Relaxed structures: P41212 SiO2(100) on P63mc CdSe(11-20)

3 cells of SiO2(100) on 2 of CdSe(11-20), with [001] along [0001]; the film is strained by +2.8% and +0.9% in the plane and −0.4% along its normal. The learned potential PET-MAD placed the film on the substrate, for up to three pairs of terminations. DFT then relaxed up to 6 Å on each side of the interface, with the rest of the substrate held and the rest of the film rigid, and the same atoms of each slab alone.

The interface (44 Cd, 96 O, 44 Se and 48 Si atoms), relaxed in r2SCAN+rVV10:
232
Lattice="7.0487 0 0 0 14.9942 0 0 0 56" pbc="T T F"
Se 0.739 2.359 6.524
Se 4.264 5.131 6.524
Se 0.739 9.856 6.524
Se 4.264 12.628 6.524
Cd 3.142 2.926 7.221
Cd 6.669 4.565 7.219
Cd 3.142 10.423 7.221
Cd 6.669 12.062 7.219
Cd 7.027 1.241 8.766
Cd 3.5 6.252 8.765
Cd 7.027 8.738 8.766
Cd 3.5 13.749 8.765
Se 4.348 1.275 8.86
Se 0.823 6.218 8.859
Se 4.348 8.772 8.86
Se 0.823 13.715 8.859
Se 0.837 2.482 10.973
Cd 3.493 2.511 11.04
Se 4.361 5.013 10.974
Cd 7.017 4.984 11.04
Se 0.837 9.98 10.973
Cd 3.493 10.008 11.04
Se 4.361 12.511 10.974
Cd 7.017 12.481 11.04
Se 4.394 1.25 13.16
Cd 7.047 1.25 13.16
Se 0.87 6.248 13.16
Cd 3.523 6.248 13.16
Se 4.394 8.747 13.16
Cd 7.047 8.747 13.16
Se 0.87 13.745 13.16
Cd 3.523 13.745 13.16
Se 0.87 2.499 15.325
Cd 3.523 2.499 15.325
Se 4.394 4.998 15.325
Cd 7.047 4.998 15.325
Se 0.87 9.996 15.325
Cd 3.523 9.996 15.325
Se 4.394 12.495 15.325
Cd 7.047 12.495 15.325
Se 4.394 1.25 17.489
Cd 7.047 1.25 17.489
Se 0.87 6.248 17.489
Cd 3.523 6.248 17.489
Se 4.394 8.747 17.489
Cd 7.047 8.747 17.489
Se 0.87 13.745 17.489
Cd 3.523 13.745 17.489
Se 0.87 2.499 19.653
Cd 3.523 2.499 19.653
Se 4.394 4.998 19.653
Cd 7.047 4.998 19.653
Se 0.87 9.996 19.653
Cd 3.523 9.996 19.653
Se 4.394 12.495 19.653
Cd 7.047 12.495 19.653
Se 4.394 1.25 21.817
Cd 7.047 1.25 21.817
Se 0.87 6.248 21.817
Cd 3.523 6.248 21.817
Se 4.394 8.747 21.817
Cd 7.047 8.747 21.817
Se 0.87 13.745 21.817
Cd 3.523 13.745 21.817
Se 4.526 12.441 23.798
Cd 6.893 4.854 23.881
Cd 0.095 12.416 23.944
Se 4.197 4.836 24.028
Se 0.916 9.935 23.96
Cd 3.566 10.011 23.997
Cd 3.516 2.268 24.081
Se 0.856 2.417 24.171
Se 1.582 13.903 25.596
Cd 6.54 8.876 25.877
Cd 2.821 5.997 25.977
Se 3.937 8.333 25.995
Se 0.241 6.297 26.109
Cd 4.213 13.567 26.238
Se 4.783 1.208 26.271
Cd 0.369 1.066 26.592
Se 5.627 11.355 26.935
Cd 0.788 12.582 27.639
Cd 5.806 5.804 28.204
Cd 4.385 9.574 28.347
Cd 3.926 2.704 28.392
O 5.998 3.588 28.742
Se 2.036 10.519 28.714
Se 2.166 0.811 28.764
Se 3.057 5.322 28.799
O 5.939 8.078 28.773
O 6.56 13.795 28.872
Si 6.477 3.241 30.241
O 0.281 6.57 30.266
Si 6.49 7.999 30.275
Si 6.575 13.338 30.38
Si 1.488 5.507 30.54
O 6.797 1.69 30.582
O 0.783 4.067 30.634
O 6.974 11.763 30.646
Si 1.047 10.617 30.724
Si 1.07 0.759 30.764
O 0.385 9.148 30.892
O 5.146 13.509 31.137
O 5.21 3.639 31.183
O 5.162 8.026 31.225
O 0.641 14.255 31.181
O 2.19 5.868 31.933
O 1.998 1.286 31.975
O 1.979 10.835 32.013
Si 4.802 8.594 32.702
Si 4.766 13.678 32.687
Si 4.878 3.747 32.753
O 4.387 10.155 32.78
O 4.285 0.214 32.901
Si 3.099 1.275 33.15
O 4.505 5.289 33.059
Si 3.114 11.118 33.116
O 3.565 12.662 33.067
O 3.665 2.789 33.19
Si 3.167 6.178 33.185
O 3.524 7.745 33.207
O 6.199 3.33 33.566
O 6.116 8.321 33.59
O 6.062 13.337 33.6
O 2.484 0.932 34.599
O 2.49 5.85 34.595
O 2.526 10.837 34.599
Si 6.583 3.099 35.108
Si 6.583 8.097 35.108
Si 6.583 13.095 35.108
O 0.039 1.577 35.304
O 0.039 6.575 35.304
O 0.039 11.573 35.304
O 0.779 4.078 35.425
O 0.779 9.076 35.425
O 0.779 14.074 35.425
Si 1.288 0.6 35.617
Si 1.288 5.598 35.617
Si 1.288 10.596 35.617
O 5.309 3.398 36.054
O 5.309 8.396 36.054
O 5.309 13.394 36.054
O 1.79 0.8 37.137
O 1.79 5.798 37.137
O 1.79 10.797 37.137
Si 4.815 3.6 37.576
Si 4.815 8.598 37.576
Si 4.815 13.596 37.576
O 4.311 0.124 37.773
O 4.311 5.122 37.773
O 4.311 10.12 37.773
O 3.57 2.621 37.895
O 3.57 7.619 37.895
O 3.57 12.617 37.895
Si 3.062 1.101 38.085
Si 3.062 6.099 38.085
Si 3.062 11.097 38.085
O 6.089 3.3 38.522
O 6.089 8.298 38.522
O 6.089 13.296 38.522
O 2.561 0.898 39.605
O 2.561 5.896 39.605
O 2.561 10.895 39.605
Si 6.583 3.099 40.044
Si 6.583 8.097 40.044
Si 6.583 13.095 40.044
O 0.039 1.577 40.24
O 0.039 6.575 40.24
O 0.039 11.573 40.24
O 0.779 4.078 40.362
O 0.779 9.076 40.362
O 0.779 14.074 40.362
Si 1.288 0.6 40.553
Si 1.288 5.598 40.553
Si 1.288 10.596 40.553
O 5.309 3.398 40.99
O 5.309 8.396 40.99
O 5.309 13.394 40.99
O 1.79 0.8 42.073
O 1.79 5.798 42.073
O 1.79 10.797 42.073
Si 4.815 3.6 42.513
Si 4.815 8.598 42.513
Si 4.815 13.596 42.513
O 4.311 0.124 42.709
O 4.311 5.122 42.709
O 4.311 10.12 42.709
O 3.57 2.621 42.831
O 3.57 7.619 42.831
O 3.57 12.617 42.831
Si 3.062 1.101 43.022
Si 3.062 6.099 43.022
Si 3.062 11.097 43.022
O 6.089 3.3 43.458
O 6.089 8.298 43.458
O 6.089 13.296 43.458
O 2.623 0.89 44.565
O 2.623 5.888 44.565
O 2.623 10.886 44.565
Si 6.715 3.036 44.908
Si 6.715 8.034 44.908
Si 6.715 13.032 44.908
O 0.076 1.493 45.034
O 0.076 6.491 45.034
O 0.076 11.489 45.034
O 0.916 4.002 45.173
O 0.916 9 45.173
O 0.916 13.998 45.173
Si 1.321 0.548 45.471
Si 1.321 5.546 45.471
Si 1.321 10.544 45.471
O 5.569 3.355 46.034
O 5.569 8.353 46.034
O 5.569 13.351 46.034
Si 4.343 3.775 46.912
Si 4.343 8.773 46.912
Si 4.343 13.771 46.912
O 1.656 0.743 47.017
O 1.656 5.741 47.017
O 1.656 10.739 47.017
O 4.207 0.286 47.258
O 3.299 2.707 47.303
O 4.207 5.284 47.258
O 3.299 7.705 47.303
O 4.207 10.282 47.258
O 3.299 12.703 47.303
Si 2.915 1.188 47.986
Si 2.915 6.186 47.986
Si 2.915 11.184 47.986
O 2.864 1.14 49.495
O 2.864 6.138 49.495
O 2.864 11.136 49.495

The strained slab of P41212 SiO2(100) alone (96 O and 48 Si atoms), relaxed in r2SCAN+rVV10:
144
Lattice="7.0487 0 0 0 14.9942 0 0 0 34.56" pbc="T T F"
O 5.968 3.484 6.808
O 6.633 12.809 7.106
O 0.554 9.505 8.094
Si 6.224 3.133 8.253
Si 6.539 12.915 8.614
O 6.882 1.63 8.668
O 0.276 6.845 8.736
O 0.406 4.097 9.004
Si 6.919 8.403 9.084
Si 0.773 0.608 9.346
Si 0.888 5.521 9.294
O 0.606 14.074 9.297
O 5.046 3.299 9.4
O 5.324 8.377 9.383
O 5.15 13.409 9.378
Si 0.944 10.425 9.452
O 6.979 11.634 9.589
O 2.415 10.859 9.935
O 1.938 1.147 10.259
O 2.047 5.64 10.319
O 0.587 9.093 10.4
Si 4.807 3.597 10.942
Si 4.782 8.577 10.912
Si 4.786 13.621 10.908
O 4.296 0.177 11.095
O 3.47 7.644 11.137
O 4.452 5.17 11.198
O 4.462 10.103 11.295
Si 3.18 11.097 11.345
Si 3.093 1.178 11.418
Si 3.161 6.099 11.428
O 3.603 12.646 11.427
O 3.572 2.712 11.489
O 6.136 3.254 11.801
O 6.083 13.365 11.846
O 5.926 7.997 11.876
O 2.388 10.787 12.729
O 2.468 0.816 12.847
O 2.505 5.854 12.872
Si 6.55 3.035 13.346
Si 6.55 8.033 13.346
Si 6.55 13.031 13.346
O 0.006 1.513 13.542
O 0.006 6.511 13.542
O 0.006 11.509 13.542
O 0.746 4.014 13.663
O 0.746 9.012 13.663
O 0.746 14.01 13.663
Si 1.255 0.536 13.855
Si 1.255 5.534 13.855
Si 1.255 10.532 13.855
O 5.276 3.334 14.292
O 5.276 8.332 14.292
O 5.276 13.33 14.292
O 1.757 0.736 15.375
O 1.757 5.735 15.375
O 1.757 10.732 15.375
Si 4.782 3.536 15.815
Si 4.782 8.534 15.815
Si 4.782 13.532 15.815
O 4.278 0.06 16.011
O 4.278 5.058 16.011
O 4.278 10.056 16.011
O 3.537 2.557 16.133
O 3.537 7.555 16.133
O 3.537 12.553 16.133
Si 3.029 1.036 16.323
Si 3.029 6.035 16.323
Si 3.029 11.033 16.323
O 6.056 3.236 16.76
O 6.056 8.234 16.76
O 6.056 13.232 16.76
O 2.528 0.834 17.843
O 2.528 5.832 17.843
O 2.528 10.831 17.843
Si 6.55 3.035 18.283
Si 6.55 8.033 18.283
Si 6.55 13.031 18.283
O 0.006 1.513 18.479
O 0.006 6.511 18.479
O 0.006 11.509 18.479
O 0.746 4.014 18.6
O 0.746 9.012 18.6
O 0.746 14.01 18.6
Si 1.255 0.536 18.791
Si 1.255 5.534 18.791
Si 1.255 10.532 18.791
O 5.276 3.334 19.229
O 5.276 8.332 19.229
O 5.276 13.33 19.229
O 1.757 0.736 20.311
O 1.757 5.735 20.311
O 1.757 10.732 20.311
Si 4.782 3.536 20.751
Si 4.782 8.534 20.751
Si 4.782 13.532 20.751
O 4.278 0.06 20.947
O 4.278 5.058 20.947
O 4.278 10.056 20.947
O 3.537 2.557 21.069
O 3.537 7.555 21.069
O 3.537 12.553 21.069
Si 3.029 1.036 21.26
Si 3.029 6.035 21.26
Si 3.029 11.033 21.26
O 6.056 3.236 21.696
O 6.056 8.234 21.696
O 6.056 13.232 21.696
O 2.59 0.826 22.803
O 2.59 5.824 22.803
O 2.59 10.822 22.803
Si 6.682 2.972 23.147
Si 6.682 7.97 23.147
Si 6.682 12.968 23.147
O 0.043 1.429 23.273
O 0.043 6.427 23.273
O 0.043 11.425 23.273
O 0.883 3.938 23.411
O 0.883 8.936 23.411
O 0.883 13.934 23.411
Si 1.288 0.484 23.709
Si 1.288 5.482 23.709
Si 1.288 10.48 23.709
O 5.536 3.291 24.272
O 5.536 8.289 24.272
O 5.536 13.287 24.272
Si 4.31 3.711 25.15
Si 4.31 8.709 25.15
Si 4.31 13.707 25.15
O 1.623 0.679 25.255
O 1.623 5.677 25.255
O 1.623 10.675 25.255
O 4.175 0.222 25.497
O 3.267 2.643 25.541
O 4.175 5.22 25.497
O 3.267 7.641 25.541
O 4.175 10.218 25.497
O 3.267 12.639 25.541
Si 2.882 1.124 26.224
Si 2.882 6.122 26.224
Si 2.882 11.12 26.224
O 2.831 1.076 27.733
O 2.831 6.074 27.733
O 2.831 11.072 27.733

The interface (44 Cd, 96 O, 44 Se and 48 Si atoms), relaxed in r2SCAN+rVV10:
232
Lattice="7.0487 0 0 0 14.9942 0 0 0 56" pbc="T T F"
Se 0.739 2.359 6.902
Se 4.264 5.131 6.902
Se 0.739 9.856 6.902
Se 4.264 12.628 6.902
Cd 3.142 2.926 7.598
Cd 6.669 4.565 7.597
Cd 3.142 10.423 7.598
Cd 6.669 12.062 7.597
Cd 7.027 1.241 9.143
Cd 3.5 6.252 9.143
Cd 7.027 8.738 9.143
Cd 3.5 13.749 9.143
Se 4.348 1.275 9.238
Se 0.823 6.218 9.237
Se 4.348 8.772 9.238
Se 0.823 13.715 9.237
Se 0.837 2.482 11.351
Cd 3.493 2.511 11.418
Se 4.361 5.013 11.352
Cd 7.017 4.984 11.418
Se 0.837 9.98 11.351
Cd 3.493 10.008 11.418
Se 4.361 12.511 11.352
Cd 7.017 12.481 11.418
Se 4.394 1.25 13.538
Cd 7.047 1.25 13.538
Se 0.87 6.248 13.538
Cd 3.523 6.248 13.538
Se 4.394 8.747 13.538
Cd 7.047 8.747 13.538
Se 0.87 13.745 13.538
Cd 3.523 13.745 13.538
Se 0.87 2.499 15.702
Cd 3.523 2.499 15.702
Se 4.394 4.998 15.702
Cd 7.047 4.998 15.702
Se 0.87 9.996 15.702
Cd 3.523 9.996 15.702
Se 4.394 12.495 15.702
Cd 7.047 12.495 15.702
Se 4.394 1.25 17.867
Cd 7.047 1.25 17.867
Se 0.87 6.248 17.867
Cd 3.523 6.248 17.867
Se 4.394 8.747 17.867
Cd 7.047 8.747 17.867
Se 0.87 13.745 17.867
Cd 3.523 13.745 17.867
Se 0.87 2.499 20.031
Cd 3.523 2.499 20.031
Se 4.394 4.998 20.031
Cd 7.047 4.998 20.031
Se 0.87 9.996 20.031
Cd 3.523 9.996 20.031
Se 4.394 12.495 20.031
Cd 7.047 12.495 20.031
Se 4.394 1.25 22.195
Cd 7.047 1.25 22.195
Se 0.87 6.248 22.195
Cd 3.523 6.248 22.195
Se 4.394 8.747 22.195
Cd 7.047 8.747 22.195
Se 0.87 13.745 22.195
Cd 3.523 13.745 22.195
Cd 3.439 2.564 24.23
Se 0.855 10.088 24.247
Cd 3.478 10.156 24.23
Cd 7.001 4.932 24.293
Se 0.818 2.441 24.423
Se 4.35 5.018 24.396
Cd 0.004 12.596 24.44
Se 4.38 12.62 24.466
Se 4.441 8.744 26.232
Se 4.415 1.235 26.292
Cd 3.302 6.441 26.372
Cd 0.061 8.751 26.383
Se 0.748 6.097 26.524
Cd 0.008 1.083 26.598
Se 0.804 13.616 26.742
Cd 3.395 13.725 26.709
Cd 3.53 2.826 28.024
Cd 3.6 9.649 28.523
Se 0.894 2.824 28.6
Se 0.858 9.669 28.572
Se 4.41 5.128 28.846
Se 4.854 13.686 28.895
Cd 0.014 5.516 29.016
Cd 6.928 12.006 28.965
O 0.876 1.905 30.162
O 0.801 6.77 30.417
O 1.039 12.439 30.641
O 3.313 2.798 30.774
O 2.804 0.245 30.922
Si 3.812 4.349 30.962
Si 3.71 9.301 30.962
Si 3.95 14.069 30.965
O 3.254 7.734 31.146
Si 2.151 1.694 31.184
O 2.608 5.213 31.517
Si 1.994 6.753 31.451
O 2.51 10.25 31.51
Si 2.074 11.816 31.643
O 3.464 12.697 31.608
O 5.163 4.441 31.817
O 5.077 9.551 31.819
O 5.199 14.618 31.82
O 1.582 1.905 32.678
O 1.536 7.045 32.969
O 1.572 11.918 33.178
Si 5.649 4.713 33.361
Si 5.539 9.761 33.352
Si 5.617 14.757 33.376
O 6.154 1.281 33.52
O 6.099 6.241 33.547
O 6.934 3.76 33.585
O 6.043 11.277 33.596
Si 0.38 2.23 33.75
O 6.755 8.771 33.734
O 6.813 13.763 33.771
Si 0.255 7.273 33.902
Si 0.236 12.231 33.988
O 4.371 4.388 34.294
O 4.263 9.447 34.286
O 4.31 14.505 34.293
O 0.895 2.042 35.261
O 0.764 7.029 35.415
O 0.696 12.041 35.521
Si 3.822 4.25 35.818
Si 3.822 9.248 35.818
Si 3.822 14.246 35.818
O 3.317 2.728 36.014
O 3.317 7.726 36.014
O 3.317 12.724 36.014
O 2.578 0.231 36.136
O 2.578 5.229 36.136
O 2.578 10.227 36.136
Si 2.068 1.751 36.327
Si 2.068 6.75 36.327
Si 2.068 11.748 36.327
O 5.096 4.549 36.764
O 5.096 9.547 36.764
O 5.096 14.545 36.764
O 1.566 1.952 37.847
O 1.566 6.95 37.847
O 1.566 11.948 37.847
Si 5.59 4.751 38.287
Si 5.59 9.749 38.287
Si 5.59 14.747 38.287
O 6.094 1.275 38.483
O 6.094 6.273 38.483
O 6.094 11.271 38.483
O 6.835 3.772 38.605
O 6.835 8.77 38.605
O 6.835 13.768 38.605
Si 0.294 2.252 38.796
Si 0.294 7.25 38.796
Si 0.294 12.248 38.796
O 4.316 4.451 39.232
O 4.316 9.449 39.232
O 4.316 14.447 39.232
O 0.795 2.05 40.316
O 0.795 7.048 40.316
O 0.795 12.046 40.316
Si 3.822 4.25 40.755
Si 3.822 9.248 40.755
Si 3.822 14.246 40.755
O 3.317 2.728 40.951
O 3.317 7.726 40.951
O 3.317 12.724 40.951
O 2.578 0.231 41.072
O 2.578 5.229 41.072
O 2.578 10.227 41.072
Si 2.068 1.751 41.264
Si 2.068 6.75 41.264
Si 2.068 11.748 41.264
O 5.096 4.549 41.701
O 5.096 9.547 41.701
O 5.096 14.545 41.701
O 1.566 1.952 42.783
O 1.566 6.95 42.783
O 1.566 11.948 42.783
Si 5.59 4.751 43.223
Si 5.59 9.749 43.223
Si 5.59 14.747 43.223
O 6.094 1.275 43.42
O 6.094 6.273 43.42
O 6.094 11.271 43.42
O 6.835 3.772 43.541
O 6.835 8.77 43.541
O 6.835 13.768 43.541
Si 0.294 2.252 43.732
Si 0.294 7.25 43.732
Si 0.294 12.248 43.732
O 4.316 4.451 44.169
O 4.316 9.449 44.169
O 4.316 14.447 44.169
O 0.792 2.074 45.272
O 0.792 7.072 45.272
O 0.792 12.071 45.272
Si 3.849 4.275 45.702
Si 3.849 9.273 45.702
Si 3.849 14.271 45.702
O 3.328 2.753 45.91
O 3.328 7.751 45.91
O 3.328 12.749 45.91
O 2.576 0.241 45.978
O 2.576 5.239 45.978
O 2.576 10.238 45.978
Si 2.105 1.756 46.176
Si 2.105 6.754 46.176
Si 2.105 11.752 46.176
O 5.133 4.611 46.603
O 5.133 9.608 46.603
O 5.133 14.607 46.603
O 1.509 1.948 47.701
O 1.509 6.946 47.701
O 1.509 11.944 47.701
Si 0.05 2.351 48.134
Si 0.05 7.349 48.134
Si 0.05 12.347 48.134
Si 5.334 4.74 48.245
Si 5.334 9.738 48.245
Si 5.334 14.736 48.245
O 6 1.288 48.396
O 6.793 3.854 48.41
O 6 6.286 48.396
O 6.793 8.852 48.41
O 6 11.284 48.396
O 6.793 13.85 48.41
O 4.147 4.385 49.126
O 4.147 9.383 49.126
O 4.147 14.381 49.126

The strained slab of P41212 SiO2(100) alone (96 O and 48 Si atoms), relaxed in r2SCAN+rVV10:
144
Lattice="7.0487 0 0 0 14.9942 0 0 0 32" pbc="T T F"
O 0.536 2.151 6.76
O 0.541 7.169 6.767
O 0.543 12.144 6.758
O 2.473 0.255 7.339
O 2.465 5.251 7.336
O 2.474 10.248 7.338
O 3.214 2.674 7.379
O 3.224 7.665 7.377
O 3.22 12.666 7.375
Si 1.774 1.774 7.558
Si 3.55 4.177 7.586
Si 1.778 6.776 7.559
Si 3.556 9.17 7.583
Si 1.78 11.769 7.557
Si 3.554 14.169 7.584
O 5 4.557 8.064
O 5.004 9.55 8.065
O 5.003 14.55 8.066
O 1.629 1.835 9.214
O 1.63 6.832 9.216
O 1.629 11.83 9.212
Si 5.615 4.71 9.582
Si 5.616 9.707 9.583
Si 5.616 14.706 9.583
O 6.098 1.22 9.806
O 6.838 3.707 9.839
O 6.1 6.216 9.806
O 6.839 8.705 9.842
O 6.099 11.215 9.807
O 6.839 13.703 9.84
Si 0.317 2.19 10.073
Si 0.318 7.189 10.073
Si 0.318 12.186 10.072
O 4.312 4.392 10.5
O 4.312 9.389 10.5
O 4.312 14.389 10.5
O 0.764 2.042 11.623
O 0.765 7.04 11.623
O 0.765 12.039 11.621
Si 3.806 4.223 12.033
Si 3.806 9.221 12.033
Si 3.806 14.219 12.033
O 3.301 2.701 12.228
O 3.301 7.699 12.228
O 3.301 12.697 12.228
O 2.562 0.204 12.35
O 2.562 5.202 12.35
O 2.562 10.2 12.35
Si 2.052 1.724 12.541
Si 2.052 6.723 12.541
Si 2.052 11.721 12.541
O 5.08 4.522 12.979
O 5.08 9.52 12.979
O 5.08 14.518 12.979
O 1.55 1.925 14.061
O 1.55 6.923 14.061
O 1.55 11.921 14.061
Si 5.575 4.724 14.501
Si 5.575 9.723 14.501
Si 5.575 14.72 14.501
O 6.078 1.248 14.697
O 6.078 6.246 14.697
O 6.078 11.244 14.697
O 6.819 3.745 14.819
O 6.819 8.743 14.819
O 6.819 13.741 14.819
Si 0.278 2.225 15.01
Si 0.278 7.223 15.01
Si 0.278 12.221 15.01
O 4.3 4.424 15.446
O 4.3 9.422 15.446
O 4.3 14.421 15.446
O 0.779 2.023 16.529
O 0.779 7.021 16.529
O 0.779 12.019 16.529
Si 3.806 4.223 16.969
Si 3.806 9.221 16.969
Si 3.806 14.219 16.969
O 3.301 2.701 17.165
O 3.301 7.699 17.165
O 3.301 12.697 17.165
O 2.562 0.204 17.286
O 2.562 5.202 17.286
O 2.562 10.2 17.286
Si 2.052 1.724 17.478
Si 2.052 6.723 17.478
Si 2.052 11.721 17.478
O 5.08 4.522 17.915
O 5.08 9.52 17.915
O 5.08 14.518 17.915
O 1.55 1.925 18.997
O 1.55 6.923 18.997
O 1.55 11.921 18.997
Si 5.575 4.724 19.437
Si 5.575 9.723 19.437
Si 5.575 14.72 19.437
O 6.078 1.248 19.634
O 6.078 6.246 19.634
O 6.078 11.244 19.634
O 6.819 3.745 19.755
O 6.819 8.743 19.755
O 6.819 13.741 19.755
Si 0.278 2.225 19.946
Si 0.278 7.223 19.946
Si 0.278 12.221 19.946
O 4.3 4.424 20.383
O 4.3 9.422 20.383
O 4.3 14.421 20.383
O 0.776 2.047 21.486
O 0.776 7.046 21.486
O 0.776 12.044 21.486
Si 3.833 4.248 21.916
Si 3.833 9.246 21.916
Si 3.833 14.244 21.916
O 3.313 2.726 22.124
O 3.313 7.724 22.124
O 3.313 12.722 22.124
O 2.56 0.214 22.192
O 2.56 5.213 22.192
O 2.56 10.211 22.192
Si 2.089 1.729 22.39
Si 2.089 6.727 22.39
Si 2.089 11.725 22.39
O 5.117 4.584 22.817
O 5.117 9.582 22.817
O 5.117 14.58 22.817
O 1.493 1.921 23.915
O 1.493 6.919 23.915
O 1.493 11.917 23.915
Si 0.034 2.324 24.349
Si 0.034 7.322 24.349
Si 0.034 12.32 24.349
Si 5.319 4.713 24.459
Si 5.319 9.711 24.459
Si 5.319 14.709 24.459
O 5.984 1.261 24.61
O 6.777 3.827 24.624
O 5.984 6.259 24.61
O 6.777 8.825 24.624
O 5.984 11.257 24.61
O 6.777 13.823 24.624
O 4.132 4.358 25.34
O 4.132 9.356 25.34
O 4.132 14.355 25.34
